Relaxed structures from a DFT study of gaseous GeCl3(NC4H8); name: trichloro(pyrrolidino)germane

They can include metastable forms and fragments. An ion may have rearranged or come apart. Learned potentials proposed many of the starting structures.

The neutral form of GeCl3(NC4H8) (4 C, 3 Cl, 1 Ge, 8 H and 1 N atoms, singlet), relaxed in ωB97X-D3(BJ):
17
pbc="F F F"
Ge 0.45 1.967 -1.201
Cl 0.254 1.747 -3.298
Cl -0.672 3.64 -0.543
Cl 2.507 2.38 -0.793
C -0.327 -1.798 0.153
C -0.764 -0.947 1.37
C -0.22 0.462 1.082
N -0.144 0.486 -0.382
C 0.406 -0.816 -0.778
H 0.326 -2.637 0.436
H -1.204 -2.222 -0.357
H -0.379 -1.338 2.323
H -1.861 -0.917 1.444
H -0.873 1.267 1.45
H 0.78 0.592 1.541
H 1.499 -0.862 -0.603
H 0.222 -1.005 -1.845

The cation of GeCl3(NC4H8) (4 C, 3 Cl, 1 Ge, 8 H and 1 N atoms, charge +1, doublet), relaxed in ωB97X-D3(BJ):
17
pbc="F F F"
Ge 0.779 2.054 -1.198
Cl 0.204 1.78 -3.182
Cl -0.12 3.679 -0.255
Cl 2.838 1.924 -0.89
C -0.017 -1.773 0.35
C -0.954 -0.951 1.244
C -0.446 0.48 1.051
N 0.113 0.495 -0.287
C 0.222 -0.841 -0.84
H 0.938 -1.977 0.86
H -0.445 -2.735 0.038
H -0.928 -1.256 2.298
H -1.996 -1.025 0.897
H -1.184 1.291 1.159
H 0.391 0.729 1.738
H 1.18 -0.952 -1.375
H -0.576 -0.922 -1.608

The anion of GeCl3(NC4H8) (4 C, 3 Cl, 1 Ge, 8 H and 1 N atoms, charge -1, doublet), relaxed in ωB97X-D3(BJ):
17
pbc="F F F"
Ge -0.911 0.916 -2.114
Cl -0.522 3.034 -1.43
Cl -3.235 0.696 -1.709
Cl 0.918 0.536 -3.571
C -0.185 -0.854 1.563
C 1.22 -0.937 0.919
C 1.121 -0.036 -0.326
N -0.3 -0.067 -0.661
C -0.981 0.072 0.624
H -0.158 -0.462 2.593
H -0.653 -1.851 1.603
H 1.449 -1.972 0.62
H 2.022 -0.606 1.599
H 1.733 -0.384 -1.167
H 1.451 0.995 -0.075
H -2.041 -0.199 0.539
H -0.929 1.119 0.992

The neutral form of GeCl2(NC4H8) (4 C, 2 Cl, 1 Ge, 8 H and 1 N atoms, doublet), relaxed in ωB97X-D3(BJ):
16
pbc="F F F"
Ge -2.497 -0.612 0.458
Cl -3.486 -0.331 -1.45
Cl -2.466 -2.734 0.895
C 1.6 -0.217 0.232
C 1.129 0.789 -0.847
C -0.346 1.063 -0.514
N -0.755 -0.17 0.155
C 0.336 -0.546 1.054
H 2 -1.128 -0.235
H 2.391 0.196 0.875
H 1.206 0.341 -1.848
H 1.722 1.716 -0.853
H -0.971 1.249 -1.398
H -0.433 1.934 0.164
H 0.314 0.056 1.981
H 0.255 -1.606 1.331

The cation of GeCl2(NC4H8) (4 C, 2 Cl, 1 Ge, 8 H and 1 N atoms, charge +1, singlet), relaxed in ωB97X-D3(BJ):
16
pbc="F F F"
Ge -2.368 -0.684 0.308
Cl -3.881 0.317 -0.655
Cl -2.854 -2.263 1.53
C 1.578 0.095 0.495
C 1.223 0.714 -0.86
C -0.287 0.931 -0.765
N -0.727 -0.21 0.095
C 0.436 -0.888 0.746
H 2.554 -0.41 0.499
H 1.593 0.868 1.281
H 1.455 0.013 -1.677
H 1.754 1.655 -1.059
H -0.799 0.906 -1.737
H -0.527 1.878 -0.259
H 0.233 -1.07 1.81
H 0.616 -1.853 0.247

The anion of GeCl2(NC4H8) (4 C, 2 Cl, 1 Ge, 8 H and 1 N atoms, charge -1, singlet), relaxed in ωB97X-D3(BJ):
16
pbc="F F F"
Ge 0.435 0.756 2.56
Cl -0.376 2.877 1.916
Cl 2.677 1.242 2.345
C -0.912 -1.165 -0.856
C 0.364 -0.52 -1.453
C 0.83 0.474 -0.366
N 0.263 -0.058 0.862
C -1.091 -0.439 0.491
H -0.758 -2.243 -0.688
H -1.794 -1.054 -1.509
H 0.17 -0.014 -2.414
H 1.137 -1.284 -1.635
H 1.923 0.557 -0.286
H 0.432 1.489 -0.585
H -1.745 0.451 0.35
H -1.555 -1.071 1.267
